Trigonal MgTl2O2 from first principles

This crystal was built from CaTl2O2 (R-3m; itself a constructed crystal) by replacing Ca by Mg.

VASP relaxed the cell in r2SCAN+D3(BJ), with PBE PAW potentials (O, Mg, Tl_d), a 520 eV cutoff, Gaussian smearing of 0.02 eV. A copy was also relaxed with the hybrid HSE06+D3(BJ) (VASP).

Computing times, on virtual CPUs of a shared Intel Xeon server
Method | k-points | One run
r2SCAN+D3(BJ) (VASP) | 8×8×8 | 2 min on 1 CPU
OFR2 (VASP) | 8×8×8 | 58 s on 1 CPU
r2SCAN+rVV10 (VASP) | 8×8×8 | 3.6 min on 1 CPU
HSEsol (VASP) | 5×5×5 | 4.9 min on 6 CPUs
HSE06+D3(BJ) (VASP) | 5×5×5 | 4.8 min on 16 CPUs
One run is the wall time to compute the 5-atom cell from scratch, at fixed geometry with those k-points, plus any analysis of its bands, orbitals and charges, which differs between methods. Semilocal runs correct the energies, forces and stresses of HSE06+D3(BJ) (VASP) for a coarse k-mesh, and a single run's time leaves them out.

Spin-orbit coupling is left out of the properties listed below, though the crystal holds Tl. For the thermal conductivity, force constants were fitted to randomly displaced supercells, with k-meshes of their own, for the phonons' Boltzmann equation with three-phonon, four-phonon and isotope scattering. The crystal is perfect, ordered and at its 0 K volume, and conduction and scattering by electrons are left out. With r2SCAN or PBEsol, half of about 90 measured crystals came within a fifth and nine in ten within a factor of 2, not counting the softest and most anharmonic, for which no value is given. Heat that tunnels between modes is added, by Wigner's formula. Where no program gave Born charges under r2SCAN, PBEsol's were used, which in eleven tests changed a value by up to 4%. Where vibrations are sensitive to thermal motion, as here, PBEsol has typically come out a sixth too low. In about ten layered crystals, r2SCAN with dispersion was typically 40% too high along the layers, and 0.8 to 2.2 times the measured value across them. HSE06+D3(BJ) (VASP): In tests on layered crystals, this functional made a layer's own lattice about 1% too small, and put the layers about 3% too close. The HSE06+D3(BJ) k-mesh is coarse, which can put its gap about 0.05 eV off.

The crystal is trigonal (R-3m). Its primitive cell in POSCAR format:
MgTl2O2
1.0
-3.2354 0 0
1.6177 -2.8019 0
1.6177 0.934 9.168
O Mg Tl
2 1 2
Direct
0.7469 0.3735 0.1204
0.2531 0.6265 0.8796
0 0 0
0.4648 0.2324 0.6971
0.5352 0.7676 0.3029

At 0 K, r2SCAN+D3(BJ) finds no imaginary vibration at the zone centre.

Method | Band gap (eV) | Formation energy (eV/atom) | Volume per atom (Å³) | Mean lattice thermal conductivity at 300 K (W/(m K))
r2SCAN+D3(BJ) | 1.13 | −1.545 | 16.62 | 3.50
HSE06+D3(BJ) | 1.20 | −1.398 | 15.93 | n/a

In r2SCAN+D3(BJ) the gap is indirect; the valence edge is mainly O p and Tl s; the conduction edge is mainly Tl p and O p. LDA in the program Quantum ESPRESSO disagrees on the band gap, giving 0.71 eV. Local-orbital LDA in the program SIESTA disagrees on the band gap, giving 0.74 eV.